Relaxed structures from a DFT study of Cr(CO)6 adsorbed on amorphous SiO2 with 4.1 OH per nm²

They can include metastable forms and reference structures, such as a clean host or a free molecule. Learned potentials proposed many of the starting structures, and made any amorphous part.

A slab (C6CrH12O66Si29), relaxed in r2SCAN+rVV10 with the first 34 atoms held:
114
Lattice="12.0481 0 0 -0.1842 12.0409 0 0 0 32" pbc="T T F"
H 6.495 8.504 5
H 1.397 2.37 5.221
H 5.891 4.253 5.189
H 11.44 11.547 5.236
O 0.269 11.591 5.618
O 0.771 2.226 5.933
O 8.161 3.645 6.092
H 10.633 4.226 6.212
Si 6.606 3.958 6.436
Si 6.571 8.685 6.449
Si 0.771 0.764 6.654
O 7.192 10.182 6.744
H 2.94 4.14 6.884
Si 9.444 3.98 7.027
O 5.941 2.668 7.147
O 7.549 7.546 7.092
O 5.076 8.57 7.086
O 2.237 0.405 7.21
O 6.488 5.182 7.481
O 9.145 0.083 7.704
O 11.695 0.874 7.784
O 9.067 5.368 7.81
O 3.884 10.753 7.875
O 9.703 2.679 7.951
Si 7.654 6.183 7.968
Si 7.948 10.878 8
Si 3.326 0.06 8.346
Si 10.2 1.178 8.301
Si 4.285 9.267 8.312
O 8.806 9.659 8.647
O 2.967 8.441 8.835
O 6.863 11.426 9.101
O 5.329 9.28 9.562
O 2.308 11.819 9.685
Si 3.013 4.295 8.333
O 2.992 5.89 8.475
O 4.47 1.167 8.661
Si 5.367 2.517 8.67
O 4.387 3.752 8.986
O 1.81 3.584 9.159
O 7.316 6.423 9.532
Si 2.847 7.024 9.584
O 6.53 2.623 9.812
O 10.364 1.097 9.901
Si 9.203 9.474 10.212
O 1.413 6.803 10.314
O 10.69 9.998 10.488
O 11.735 3.284 10.562
O 4.137 7.032 10.58
Si 1.303 3.312 10.676
O 9.007 7.959 10.704
Si 7.114 11.489 10.705
O 9.051 3.18 10.772
Si 10.46 2.363 10.916
Si 4.965 8.403 10.913
O 7.982 0.858 11.017
Si 7.62 2.429 11.002
Si 7.659 7.087 10.957
Si 2.02 0.283 11.143
O 8.185 10.358 11.104
O 1.951 1.915 11.225
O 0.35 11.77 11.382
O 6.413 8 11.492
O 1.704 4.573 11.649
O 5.878 11.33 11.737
Si 1.189 6.119 11.774
Si 11.442 10.556 11.803
O 3.975 9.257 11.857
O 7.957 6.053 12.153
O 0.238 9.282 12.334
O 2.788 11.636 12.263
O 10.732 1.816 12.402
O 11.727 6.14 12.387
O 7.157 2.732 12.522
O 1.983 7.159 12.759
O 10.389 11.195 12.883
Si 3.377 10.286 12.957
O 5.264 4.946 13.154
Si 1.18 8.456 13.371
Si 5.962 11.272 13.389
Si 10.33 0.676 13.466
H 8.01 10.377 13.487
Si 8.25 6.457 13.708
O 9.693 7.227 13.74
O 8.77 0.899 13.807
Si 7.421 1.827 13.87
Si 11.184 6.637 13.858
O 2.269 9.526 13.872
O 7.132 10.24 13.863
O 4.576 10.682 13.944
O 6.25 0.72 13.972
H 7.004 8.297 14.156
C 4.954 4.921 14.253
O 7.096 7.356 14.373
O 0.149 7.786 14.436
O 8.394 5.093 14.584
O 11.287 0.932 14.746
O 1.597 4.359 14.826
H 9.302 4.966 14.92
O 11.054 5.383 14.888
H 7.661 3.686 15.013
H 11.816 4.803 15.004
O 7.364 2.763 15.164
C 2.616 4.622 15.297
H 11.247 0.33 15.49
O 4.066 7.969 15.719
C 4.138 6.836 15.834
Cr 4.288 4.958 16.03
C 4.499 3.078 16.258
O 4.572 1.953 16.421
C 6.02 5.203 16.806
O 7.029 5.344 17.314
C 3.503 5.092 17.746
O 3.005 5.185 18.77

A slab (C6CrH12O66Si29), relaxed in r2SCAN+rVV10 with the first 34 atoms held:
114
Lattice="12.0481 0 0 -0.1842 12.0409 0 0 0 32" pbc="T T F"
H 6.495 8.504 5
H 1.397 2.37 5.221
H 5.891 4.253 5.189
H 11.44 11.547 5.236
O 0.269 11.591 5.618
O 0.771 2.226 5.933
O 8.161 3.645 6.092
H 10.633 4.226 6.212
Si 6.606 3.958 6.436
Si 6.571 8.685 6.449
Si 0.771 0.764 6.654
O 7.192 10.182 6.744
H 2.94 4.14 6.884
Si 9.444 3.98 7.027
O 5.941 2.668 7.147
O 7.549 7.546 7.092
O 5.076 8.57 7.086
O 2.237 0.405 7.21
O 6.488 5.182 7.481
O 9.145 0.083 7.704
O 11.695 0.874 7.784
O 9.067 5.368 7.81
O 3.884 10.753 7.875
O 9.703 2.679 7.951
Si 7.654 6.183 7.968
Si 7.948 10.878 8
Si 3.326 0.06 8.346
Si 10.2 1.178 8.301
Si 4.285 9.267 8.312
O 8.806 9.659 8.647
O 2.967 8.441 8.835
O 6.863 11.426 9.101
O 5.329 9.28 9.562
O 2.308 11.819 9.685
Si 3.013 4.294 8.332
O 2.992 5.889 8.472
O 4.47 1.166 8.661
Si 5.367 2.516 8.67
O 4.386 3.751 8.986
O 1.809 3.583 9.157
O 7.317 6.423 9.533
Si 2.848 7.024 9.58
O 6.53 2.622 9.811
O 10.36 1.095 9.901
Si 9.201 9.472 10.212
O 1.409 6.806 10.304
O 10.688 9.998 10.489
O 11.733 3.282 10.558
O 4.136 7.029 10.577
Si 1.301 3.311 10.674
O 9.004 7.958 10.71
Si 7.111 11.486 10.704
O 9.049 3.178 10.773
Si 10.458 2.362 10.916
Si 4.962 8.401 10.912
O 7.973 0.856 11.027
Si 7.617 2.429 11.005
Si 7.656 7.084 10.96
Si 2.019 0.283 11.144
O 8.185 10.358 11.104
O 1.948 1.915 11.225
O 0.351 11.766 11.385
O 6.41 7.998 11.493
O 1.7 4.577 11.644
O 5.872 11.314 11.729
Si 1.18 6.122 11.763
Si 11.437 10.556 11.806
O 3.966 9.253 11.852
O 7.948 6.045 12.155
O 0.224 9.279 12.341
O 2.792 11.639 12.263
O 10.732 1.819 12.403
O 11.715 6.14 12.368
O 7.154 2.739 12.523
O 1.97 7.156 12.754
O 10.382 11.201 12.881
Si 3.372 10.283 12.953
O 5.108 4.887 13.09
Si 1.17 8.452 13.375
Si 5.959 11.26 13.381
Si 10.328 0.681 13.469
H 8.006 10.36 13.471
Si 8.237 6.439 13.716
O 8.771 0.914 13.816
Si 11.176 6.621 13.847
O 9.682 7.207 13.752
Si 7.411 1.827 13.868
O 2.259 9.528 13.865
O 7.132 10.232 13.858
O 4.575 10.669 13.941
O 6.249 0.712 13.95
C 4.721 4.745 14.154
H 6.984 8.272 14.156
O 7.077 7.332 14.376
O 0.136 7.772 14.431
O 8.384 5.075 14.591
O 11.288 0.93 14.747
O 1.361 3.783 14.65
H 11.769 4.679 14.848
H 9.298 4.942 14.907
O 11.071 5.346 14.855
H 7.629 3.676 15.034
C 2.358 4.113 15.125
O 7.323 2.753 15.168
H 11.234 0.338 15.498
C 3.566 6.44 15.82
O 3.311 7.553 15.797
Cr 3.979 4.598 15.901
C 4.376 2.741 16.082
O 4.539 1.626 16.247
C 5.666 5.01 16.703
O 6.657 5.248 17.209
C 3.173 4.551 17.61
O 2.666 4.533 18.634

A slab (C6CrH12O66Si29), relaxed in r2SCAN+rVV10 with the first 34 atoms held:
114
Lattice="12.0481 0 0 -0.1842 12.0409 0 0 0 32" pbc="T T F"
H 6.495 8.504 5
H 1.397 2.37 5.221
H 5.891 4.253 5.189
H 11.44 11.547 5.236
O 0.269 11.591 5.618
O 0.771 2.226 5.933
O 8.161 3.645 6.092
H 10.633 4.226 6.212
Si 6.606 3.958 6.436
Si 6.571 8.685 6.449
Si 0.771 0.764 6.654
O 7.192 10.182 6.744
H 2.94 4.14 6.884
Si 9.444 3.98 7.027
O 5.941 2.668 7.147
O 7.549 7.546 7.092
O 5.076 8.57 7.086
O 2.237 0.405 7.21
O 6.488 5.182 7.481
O 9.145 0.083 7.704
O 11.695 0.874 7.784
O 9.067 5.368 7.81
O 3.884 10.753 7.875
O 9.703 2.679 7.951
Si 7.654 6.183 7.968
Si 7.948 10.878 8
Si 3.326 0.06 8.346
Si 10.2 1.178 8.301
Si 4.285 9.267 8.312
O 8.806 9.659 8.647
O 2.967 8.441 8.835
O 6.863 11.426 9.101
O 5.329 9.28 9.562
O 2.308 11.819 9.685
Si 3.012 4.294 8.332
O 2.991 5.889 8.473
O 4.47 1.166 8.661
Si 5.366 2.517 8.67
O 4.386 3.751 8.986
O 1.808 3.582 9.155
O 7.317 6.423 9.532
Si 2.847 7.024 9.581
O 6.529 2.622 9.812
O 10.361 1.095 9.901
Si 9.202 9.473 10.211
O 1.409 6.807 10.306
O 10.688 10.001 10.483
O 11.732 3.283 10.557
O 4.136 7.03 10.578
Si 1.3 3.312 10.671
O 9.006 7.959 10.707
Si 7.112 11.486 10.704
O 9.049 3.178 10.772
Si 10.458 2.362 10.915
Si 4.963 8.402 10.912
O 7.977 0.856 11.022
Si 7.617 2.428 11.004
Si 7.658 7.086 10.959
Si 2.02 0.285 11.143
O 8.185 10.357 11.104
O 1.948 1.917 11.222
O 0.353 11.768 11.383
O 6.411 7.999 11.492
O 1.699 4.577 11.641
O 5.875 11.319 11.733
Si 1.181 6.122 11.764
Si 11.44 10.555 11.8
O 3.968 9.255 11.852
O 7.953 6.049 12.153
O 0.227 9.276 12.329
O 2.793 11.642 12.261
O 10.732 1.817 12.402
O 11.717 6.144 12.372
O 7.155 2.733 12.523
O 1.974 7.158 12.754
O 10.386 11.196 12.878
Si 3.373 10.286 12.952
O 5.204 4.926 13.106
Si 1.172 8.456 13.367
Si 5.96 11.262 13.385
Si 10.33 0.676 13.465
H 8.008 10.366 13.482
Si 8.242 6.446 13.712
O 9.685 7.217 13.746
O 8.771 0.903 13.809
Si 11.178 6.63 13.849
Si 7.417 1.823 13.868
O 2.257 9.533 13.861
O 7.131 10.232 13.861
O 4.575 10.671 13.941
O 6.25 0.713 13.96
C 4.844 4.824 14.184
H 6.989 8.279 14.157
O 7.082 7.338 14.375
O 0.14 7.781 14.429
O 8.39 5.081 14.586
O 11.289 0.927 14.743
O 1.474 4.017 14.707
H 11.795 4.733 14.907
H 9.302 4.951 14.908
O 11.065 5.364 14.866
H 7.648 3.677 15.023
O 7.347 2.754 15.166
C 2.481 4.322 15.18
H 11.245 0.327 15.489
O 3.655 7.738 15.736
C 3.824 6.611 15.805
Cr 4.122 4.749 15.942
C 4.447 2.881 16.148
O 4.577 1.763 16.317
C 5.823 5.099 16.744
O 6.819 5.303 17.257
C 3.308 4.781 17.648
O 2.793 4.812 18.668

A slab (C6CrH12O66Si29), relaxed in r2SCAN+rVV10 with the first 34 atoms held:
114
Lattice="12.0481 0 0 -0.1842 12.0409 0 0 0 32" pbc="T T F"
H 6.495 8.504 5
H 1.397 2.37 5.221
H 5.891 4.253 5.189
H 11.44 11.547 5.236
O 0.269 11.591 5.618
O 0.771 2.226 5.933
O 8.161 3.645 6.092
H 10.633 4.226 6.212
Si 6.606 3.958 6.436
Si 6.571 8.685 6.449
Si 0.771 0.764 6.654
O 7.192 10.182 6.744
H 2.94 4.14 6.884
Si 9.444 3.98 7.027
O 5.941 2.668 7.147
O 7.549 7.546 7.092
O 5.076 8.57 7.086
O 2.237 0.405 7.21
O 6.488 5.182 7.481
O 9.145 0.083 7.704
O 11.695 0.874 7.784
O 9.067 5.368 7.81
O 3.884 10.753 7.875
O 9.703 2.679 7.951
Si 7.654 6.183 7.968
Si 7.948 10.878 8
Si 3.326 0.06 8.346
Si 10.2 1.178 8.301
Si 4.285 9.267 8.312
O 8.806 9.659 8.647
O 2.967 8.441 8.835
O 6.863 11.426 9.101
O 5.329 9.28 9.562
O 2.308 11.819 9.685
Si 3.017 4.297 8.332
O 3.01 5.893 8.464
O 4.47 1.166 8.661
Si 5.366 2.516 8.668
O 4.388 3.75 8.987
O 1.813 3.596 9.163
O 7.315 6.421 9.533
Si 2.849 7.021 9.577
O 6.534 2.623 9.801
O 10.348 1.086 9.902
Si 9.196 9.47 10.216
O 1.408 6.787 10.288
O 11.73 3.271 10.542
O 10.682 9.991 10.508
O 4.132 7.034 10.583
Si 1.296 3.311 10.674
O 8.997 7.957 10.713
Si 7.108 11.489 10.703
O 9.05 3.176 10.763
Si 10.456 2.355 10.913
Si 4.961 8.405 10.913
O 7.953 0.862 11.049
Si 7.614 2.44 11
Si 7.65 7.081 10.963
Si 2.009 0.283 11.14
O 8.185 10.365 11.104
O 1.944 1.914 11.223
O 0.333 11.784 11.37
O 6.408 8.003 11.491
O 1.676 4.571 11.659
O 5.86 11.303 11.717
Si 1.167 6.122 11.754
Si 11.428 10.574 11.815
O 3.971 9.262 11.856
O 7.923 6.039 12.161
O 2.757 11.627 12.277
O 10.733 1.82 12.401
O 11.702 6.16 12.351
O 0.242 9.321 12.365
O 7.147 2.786 12.509
O 1.961 7.165 12.73
O 10.386 11.227 12.898
Si 3.368 10.279 12.961
O 4.124 2.799 13.395
Si 1.173 8.452 13.374
Si 5.958 11.271 13.366
Si 10.318 0.705 13.495
H 8.018 10.402 13.529
Si 8.225 6.447 13.72
O 9.677 7.2 13.725
O 8.771 0.996 13.833
Si 11.172 6.625 13.84
O 6.254 0.731 13.909
Si 7.395 1.874 13.854
O 2.292 9.489 13.889
O 7.125 10.253 13.863
O 4.567 10.705 13.942
H 7.008 8.308 14.145
O 7.086 7.368 14.368
O 0.137 7.771 14.426
C 3.964 2.576 14.502
O 8.359 5.09 14.61
O 11.17 0.907 14.848
O 11.063 5.355 14.845
H 9.267 4.938 14.925
H 11.93 0.349 15.028
H 7.523 3.71 15.061
O 7.22 2.782 15.159
H 11.839 4.95 15.247
O 1.618 12.018 15.505
C 2.476 0.848 15.834
O 1.291 4.229 16.087
C 2.159 3.479 16.177
Cr 3.573 2.279 16.341
C 5.024 1.055 16.608
O 5.854 0.313 16.841
C 4.753 3.714 16.791
O 5.443 4.579 17.056
C 3.103 2.042 18.161
O 2.798 1.906 19.252

A slab (C6CrH12O66Si29), relaxed in r2SCAN+rVV10 with the first 34 atoms held:
114
Lattice="12.0481 0 0 -0.1842 12.0409 0 0 0 32" pbc="T T F"
H 6.495 8.504 5
H 1.397 2.37 5.221
H 5.891 4.253 5.189
H 11.44 11.547 5.236
O 0.269 11.591 5.618
O 0.771 2.226 5.933
O 8.161 3.645 6.092
H 10.633 4.226 6.212
Si 6.606 3.958 6.436
Si 6.571 8.685 6.449
Si 0.771 0.764 6.654
O 7.192 10.182 6.744
H 2.94 4.14 6.884
Si 9.444 3.98 7.027
O 5.941 2.668 7.147
O 7.549 7.546 7.092
O 5.076 8.57 7.086
O 2.237 0.405 7.21
O 6.488 5.182 7.481
O 9.145 0.083 7.704
O 11.695 0.874 7.784
O 9.067 5.368 7.81
O 3.884 10.753 7.875
O 9.703 2.679 7.951
Si 7.654 6.183 7.968
Si 7.948 10.878 8
Si 3.326 0.06 8.346
Si 10.2 1.178 8.301
Si 4.285 9.267 8.312
O 8.806 9.659 8.647
O 2.967 8.441 8.835
O 6.863 11.426 9.101
O 5.329 9.28 9.562
O 2.308 11.819 9.685
Si 3.016 4.295 8.329
O 3.015 5.892 8.454
O 4.471 1.164 8.659
Si 5.367 2.514 8.67
O 4.385 3.747 8.987
O 1.808 3.596 9.157
O 7.319 6.423 9.535
Si 2.854 7.018 9.569
O 6.528 2.623 9.811
O 10.352 1.096 9.902
Si 9.201 9.473 10.213
O 1.411 6.779 10.275
O 11.729 3.28 10.549
O 10.689 9.99 10.493
O 4.137 7.026 10.574
Si 1.297 3.309 10.669
O 9.003 7.96 10.714
Si 7.11 11.487 10.705
O 9.04 3.181 10.774
Si 10.45 2.365 10.914
Si 4.96 8.401 10.91
O 7.963 0.86 11.037
Si 7.608 2.433 11.012
Si 7.655 7.087 10.963
Si 2.011 0.279 11.142
O 8.184 10.36 11.101
O 1.945 1.913 11.217
O 0.339 11.774 11.375
O 6.406 7.998 11.495
O 1.694 4.567 11.65
Si 1.184 6.118 11.743
O 5.87 11.309 11.729
O 3.961 9.253 11.846
Si 11.425 10.569 11.81
O 7.942 6.054 12.166
O 2.769 11.623 12.267
O 10.723 1.834 12.405
O 11.721 6.132 12.352
O 0.215 9.304 12.371
O 7.133 2.755 12.525
O 1.966 7.172 12.713
O 10.36 11.221 12.867
Si 3.368 10.275 12.954
Si 1.171 8.45 13.369
Si 5.952 11.271 13.38
Si 10.308 0.695 13.469
H 8.027 10.445 13.588
Si 8.254 6.436 13.725
O 8.749 0.931 13.81
Si 11.211 6.587 13.846
O 9.716 7.164 13.774
O 6.229 0.721 13.95
Si 7.387 1.845 13.876
O 2.277 9.5 13.881
O 7.127 10.255 13.88
O 4.572 10.669 13.935
H 7.013 8.296 14.093
O 7.144 7.384 14.394
O 0.16 7.744 14.431
O 8.358 5.067 14.593
O 11.271 0.94 14.746
O 11.136 5.299 14.843
H 11.85 4.66 14.887
H 9.239 4.927 14.975
H 7.538 3.681 15.076
O 7.301 2.74 15.192
H 11.196 0.315 15.469
O 9.58 10.549 15.826
O 5.482 8.977 16.424
C 8.968 10.048 16.659
C 6.454 9.062 17.012
O 9.086 6.539 17.106
C 8.666 7.543 17.454
Cr 8.037 9.221 18.064
C 7.435 10.913 18.678
O 7.081 11.932 19.052
C 9.574 9.382 19.15
C 7.132 8.362 19.498
O 10.507 9.482 19.803
O 6.596 7.842 20.361
